Relaxed surfaces of SbLi3Cl2O6H6 (R-3m)

Miller indices refer to the conventional cell with roughly a = 6.2 Å, c = 16.3 Å. A slab's termination, or an adsorbate's site, needn't be the most stable one. Unless it was free, the lattice is the bulk crystal's, which may come from another functional.

A (01-12) slab (6 Cl, 18 H, 9 Li, 18 O and 3 Sb atoms), relaxed in r2SCAN+rVV10:
54
Lattice="6.3362 0 0 0 6.5242 0 0 0 28.116" pbc="T T F"
Cl 1.334 4.174 6.925
H 0.33 6.032 7.081
Li 0.963 2.05 7.372
O 0.027 0.358 7.469
H 1.563 4.964 8.836
H 4.802 4.78 8.92
O 1.374 1.698 9.304
Sb 6.285 0.276 9.431
O 4.837 1.624 9.385
O 4.756 5.52 9.539
Li 3.122 0.506 9.624
O 1.51 5.578 9.608
H 1.209 2.424 9.933
H 5.022 2.31 10.05
O 6.28 0.117 11.426
Cl 6.284 3.368 11.58
H 3.109 3.035 11.683
Li 1.541 5.296 11.717
H 6.264 1.005 11.821
Li 4.701 5.295 11.753
Cl 3.111 0.758 12.003
O 3.117 3.929 12.067
H 1.768 1.762 13.611
H 4.457 1.763 13.611
O 1.624 5.129 13.897
O 4.602 5.129 13.896
Sb 3.111 3.818 14.058
Li 6.285 3.818 14.058
O 1.624 2.507 14.219
O 4.602 2.507 14.22
H 1.768 5.874 14.505
H 4.457 5.873 14.505
O 3.117 3.707 16.049
Cl 3.111 0.353 16.113
H 6.264 0.106 16.295
Li 1.541 2.34 16.399
Li 4.701 2.341 16.363
H 3.109 4.601 16.433
Cl 6.284 4.268 16.536
O 6.28 0.995 16.69
H 5.022 5.325 18.066
H 1.209 5.212 18.183
Li 3.122 0.606 18.492
O 1.51 2.058 18.508
O 4.756 2.116 18.577
Sb 6.285 0.836 18.685
O 4.837 6.012 18.731
O 1.374 5.938 18.812
H 4.802 2.856 19.196
H 1.563 2.672 19.28
O 0.027 0.754 20.647
Li 0.963 5.585 20.744
H 0.33 1.604 21.035
Cl 1.334 3.462 21.191

A (02-21) slab (8 Cl, 24 H, 12 Li, 24 O and 4 Sb atoms), relaxed in r2SCAN+rVV10 with the first 36 atoms held:
72
Lattice="6.3362 0 0 -3.1681 10.9579 0 0 0 26.1196" pbc="T T F"
H 3.168 6.702 10.846
O 3.168 5.729 10.864
O 1.68 0.222 11.029
O 4.656 0.222 11.029
Cl 0 6.41 11.092
H 1.837 1.15 11.277
H 4.499 1.15 11.277
Li 1.584 4.563 11.707
Li 4.752 4.563 11.707
Sb 0 10.042 11.707
Li 3.168 10.042 11.707
H -1.331 7.976 12.137
H 1.331 7.976 12.137
Cl 3.168 2.716 12.322
O -1.488 8.904 12.386
O 1.488 8.904 12.386
H 0 2.424 12.569
O 0 3.397 12.55
H 3.168 0.765 13.551
O 0 10.75 13.569
O -1.488 5.243 13.734
O 1.488 5.243 13.734
Cl 0 0.473 13.797
H -1.331 6.171 13.983
H 1.331 6.171 13.983
Sb 0 4.105 14.412
Li 3.168 4.105 14.412
Li -1.584 9.584 14.412
Li 1.584 9.584 14.412
H 1.331 2.039 14.842
H 5.005 2.039 14.842
Cl 0 7.737 15.027
O 1.488 2.967 15.091
O 4.849 2.967 15.091
H 3.168 7.445 15.274
O 3.168 8.418 15.255
O 3.168 4.177 7.214
H 3.168 3.211 7.287
Cl 3.168 1.154 8.2
O -1.704 6.263 8.396
O 1.704 6.263 8.396
H -1.969 7.191 8.351
H 1.969 7.191 8.351
Sb 3.168 5.053 8.931
Li 0 5.342 8.941
Cl 3.168 9.088 9.145
Li -1.396 10.537 9.114
Li 1.396 10.537 9.114
H 1.727 3.038 9.334
H 4.609 3.038 9.334
O 1.639 3.947 9.653
O 4.697 3.947 9.653
H 0 8.327 9.88
O 0 9.303 9.863
H 0 5.82 16.24
O 0 4.844 16.257
O -1.639 10.2 16.467
O 1.639 10.2 16.467
H 1.441 0.151 16.785
H 4.895 0.151 16.785
Li 1.396 3.61 17.006
Li 4.941 3.61 17.006
Cl 3.168 5.059 16.975
Li 0 8.805 17.178
Sb 3.168 9.094 17.189
O -1.704 7.884 17.723
O 1.704 7.884 17.723
H -1.969 6.956 17.768
H 1.969 6.956 17.768
Cl 0 2.035 17.92
H 3.168 10.936 18.833
O 3.168 9.97 18.905

A (01-15) slab (8 Cl, 24 H, 12 Li, 24 O and 4 Sb atoms), relaxed in r2SCAN+rVV10 with the first 28 atoms held:
72
Lattice="6.3362 0 0 3.1681 10.6218 0 0 0 27.5995" pbc="T T F"
O 1.68 2.265 11.972
O 4.656 2.265 11.972
Cl 3.168 7.541 12.023
H 6.336 7.918 12.087
Sb 3.168 3.518 12.404
Li 6.336 3.518 12.404
H 3.168 9.739 12.722
O 1.68 4.77 12.836
O 4.656 4.77 12.836
Cl 6.336 10.116 12.785
O 3.168 10.381 13.453
H 1.837 5.179 13.705
H 4.499 5.179 13.705
Li 1.584 1.155 13.8
Li 4.752 1.155 13.8
H 4.499 7.754 13.894
H 8.173 7.754 13.894
O 3.168 2.552 14.147
Cl 6.336 2.817 14.814
O 4.656 8.162 14.763
O 8.017 8.162 14.763
H 3.168 3.194 14.878
Sb 3.168 9.415 15.195
Li 6.336 9.415 15.195
H 6.336 5.014 15.512
O 1.488 0.046 15.627
O 4.849 0.046 15.627
Cl 3.168 5.391 15.576
H 6.336 8.762 7.102
Cl 3.168 9.79 7.314
O 6.336 9.258 7.926
Li 4.938 10.6 8.425
Li 7.735 10.6 8.425
H 5.114 6.12 8.817
H 7.558 6.12 8.817
O 4.839 7.027 9.036
O 7.833 7.027 9.036
Cl 3.168 1.741 9.101
Li 3.168 8.259 9.337
Sb 6.336 8.179 9.606
H 3.168 3.914 9.919
Cl 6.336 4.422 9.927
O 4.876 9.449 10.069
O 7.796 9.449 10.069
O 3.168 4.513 10.686
H 5.001 9.769 10.98
H 7.672 9.769 10.98
H 1.798 1.906 11.076
H 4.538 1.906 11.076
Li 4.754 5.866 11.15
Li 7.919 5.866 11.15
O 6.336 7.251 11.375
O 6.336 5.672 16.231
H 1.53 0.363 16.537
H 4.807 0.363 16.537
Li 4.796 7.004 16.495
Li 7.876 7.004 16.495
H 1.323 3.218 16.686
H 5.013 3.218 16.686
O 3.168 8.439 16.921
O 1.473 3.541 17.589
O 4.863 3.541 17.589
Cl 6.336 8.711 17.648
H 3.168 8.967 17.726
Li 3.168 4.697 17.916
Sb 6.336 4.763 18.064
O 4.811 6.037 18.409
O 7.861 6.037 18.409
H 5.072 6.876 18.814
H 7.601 6.876 18.814
O 6.336 4.097 19.886
H 6.336 4.817 20.524

A (11-20) slab (8 Cl, 24 H, 12 Li, 24 O and 4 Sb atoms), relaxed in r2SCAN+rVV10:
72
Lattice="6.5242 0 0 0.3706 9.0871 0 0 0 26.9524" pbc="T T F"
O 1.386 0.053 7.247
Li 4.945 1.885 7.216
O 5.13 0.041 7.256
H 4.823 8.443 7.391
H 2.042 0.736 7.453
Cl 3.043 2.577 8.226
H 0.66 2.429 8.5
O 6.325 1.989 8.594
Cl 3.846 6.896 8.63
Sb 0.409 9.037 8.619
H 6.064 6.744 8.724
O 0.453 7.084 8.751
Li 3.438 4.705 8.995
H 2.116 0.397 10.015
H 4.915 8.59 10.037
O 5.223 0.191 10.132
Li 1.865 6.815 10.204
O 1.694 8.956 10.174
Li 5.034 2.283 10.256
O 4.765 4.417 10.458
O 2.115 4.71 10.461
H 1.386 4.079 10.59
H 5.485 5.058 10.6
Li 0.011 0.013 11.799
O 3.551 2.56 11.838
H 2.658 2.178 11.907
Cl 0.391 2.484 11.862
Sb 3.438 4.548 11.945
O 3.327 6.531 11.925
Cl 6.486 6.622 11.926
H 4.224 6.908 11.928
H 5.507 4.982 13.246
H 1.377 4.086 13.262
O 4.762 4.38 13.418
O 2.12 4.692 13.422
O 5.196 0.149 13.53
Li 4.991 2.277 13.478
Li 1.914 6.82 13.474
O 1.685 8.924 13.535
H 2.06 0.439 13.707
H 4.824 8.63 13.69
Sb 6.515 0.004 15.008
O 6.404 1.988 15.027
Cl 3.039 2.078 15.026
H 0.777 2.365 15.025
H 6.106 6.721 15.045
Cl 3.838 7.028 15.09
O 0.474 7.103 15.115
Li 3.458 4.557 15.153
H 2.037 0.515 16.352
H 4.833 8.623 16.363
O 5.192 0.166 16.492
O 1.689 8.961 16.494
Li 4.941 2.271 16.749
Li 1.958 6.827 16.697
O 4.771 4.413 16.779
O 2.146 4.735 16.82
H 1.467 4.046 16.915
H 5.563 4.94 16.937
Li 6.515 0.162 17.957
H 2.616 2.201 18.228
O 3.53 2.54 18.202
Cl 0.399 2.353 18.322
Sb 3.486 4.494 18.333
O 3.248 6.533 18.359
H 4.108 6.972 18.452
Cl 6.49 7.121 18.727
H 5.489 5.28 19.499
H 1.375 3.899 19.562
O 2.053 4.585 19.696
O 4.834 4.597 19.706
Li 1.868 6.429 19.736

A (0001) slab (4 Cl, 12 H, 6 Li, 12 O and 2 Sb atoms), relaxed in r2SCAN+rVV10:
36
Lattice="6.3362 0 0 -3.1681 5.4873 0 0 0 23.6121" pbc="T T F"
H 0 1.664 7.159
H -1.727 4.655 7.159
H 1.727 4.655 7.159
Cl 3.168 1.829 7.37
O 0 1.723 8.119
O -1.676 4.626 8.119
O 1.676 4.626 8.119
Sb 0 0 9.121
Li 3.168 0.052 9.086
Li 1.629 2.718 9.086
Li 4.707 2.718 9.086
O 1.484 0.857 10.122
O 4.852 0.857 10.122
O 3.168 3.774 10.122
Cl 0 3.658 10.826
H 1.323 0.764 11.078
H 5.014 0.764 11.078
H 3.168 3.96 11.078
H -1.323 2.895 12.534
H 1.323 2.895 12.534
H 0 5.186 12.534
Cl 0 0 12.786
O -1.484 2.802 13.49
O 1.484 2.802 13.49
O 0 5.372 13.49
Li 1.629 0.94 14.527
Li 4.707 0.94 14.527
Li 3.168 3.606 14.527
Sb 0 3.658 14.491
O 0 1.936 15.493
O -1.492 4.519 15.493
O 1.492 4.519 15.493
Cl 3.168 1.829 16.242
H 0 1.994 16.453
H -1.441 4.49 16.453
H 1.441 4.49 16.453
